Relaxed crystal structures

NiIr2S4 (Fd-3m), relaxed in r2SCAN:
{"group": "Fd-3m", "origin": 2, "cell": {"a": 9.778}, "sites": [["Ni", "8a", 0.125, 0.125, 0.125], ["Ir", "16d", 0.5, 0.5, 0.5], ["S", "32e", 0.2579, 0.2579, 0.2579]]}

NiIrO3 (R-3), relaxed in r2SCAN:
{"group": "R-3", "cell": {"a": 5.068, "c": 13.866}, "sites": [["Ni", "6c", 0, 0, 0.3546], ["Ir", "6c", 0, 0, 0.1559], ["O", "18f", 0.3084, 0.0039, 0.2496]]}

KNiIr2S6 (P-31m), relaxed in r2SCAN:
{"group": "P-31m", "cell": {"a": 6.042, "c": 7.534}, "sites": [["K", "1b", 0, 0, 0.5], ["Ni", "1a", 0, 0, 0], ["Ir", "2c", "1/3", "2/3", 0], ["S", "6k", 0.3258, 0, 0.1589]]}

KNi2Ir3S8 (C2/m), relaxed in LDA:
{"group": "C2/m", "cell": {"a": 17.865, "b": 3.45, "c": 8.066, "beta": 107.74}, "sites": [["K", "2a", 0, 0, 0], ["Ir", "2d", 0, 0.5, 0.5], ["Ir", "4i", 0.802, 0, 0.1946], ["Ni", "4i", 0.168, 0, 0.4626], ["S", "4i", 0.592, 0, 0.3505], ["S", "4i", 0.266, 0, 0.3512], ["S", "4i", 0.9383, 0, 0.3125], ["S", "4i", 0.3244, 0, 0.016]]}

NiIr2O6 (P42/mnm), relaxed in r2SCAN:
{"group": "P4_2/mnm", "cell": {"a": 4.459, "c": 9.283}, "sites": [["Ni", "2a", 0, 0, 0], ["Ir", "4e", 0, 0, 0.3322], ["O", "4f", 0.3081, 0.3081, 0], ["O", "8j", 0.3042, 0.3042, 0.3323]]}

Ni2Ir3TaO12 (Cmmm), relaxed in r2SCAN:
{"group": "Cmmm", "cell": {"a": 6.491, "b": 6.399, "c": 9.245}, "sites": [["Ta", "2a", 0, 0, 0], ["Ni", "4k", 0, 0, 0.3383], ["Ir", "2c", 0.5, 0, 0.5], ["Ir", "4l", 0, 0.5, 0.1717], ["O", "4g", 0.308, 0, 0], ["O", "8o", 0.3084, 0, 0.3335], ["O", "4j", 0, 0.2042, 0.5], ["O", "8n", 0, 0.1986, 0.1621]]}

NiIr2O6 (P42/mnm), relaxed in LDA:
{"group": "P4_2/mnm", "cell": {"a": 4.379, "c": 9.202}, "sites": [["Ni", "2a", 0, 0, 0], ["Ir", "4e", 0, 0, 0.3324], ["O", "4f", 0.3038, 0.3038, 0], ["O", "8j", 0.3065, 0.3065, 0.3331]]}

Ni2CoIr3S8 (R-3m), relaxed in r2SCAN:
{"group": "R-3m", "cell": {"a": 6.925, "c": 16.407}, "sites": [["Co", "3a", 0, 0, 0], ["Ir", "9d", 0.5, 0, 0.5], ["Ni", "6c", 0, 0, 0.3779], ["S", "6c", 0, 0, 0.2426], ["S", "18h", 0.1535, -0.1535, 0.0831]]}
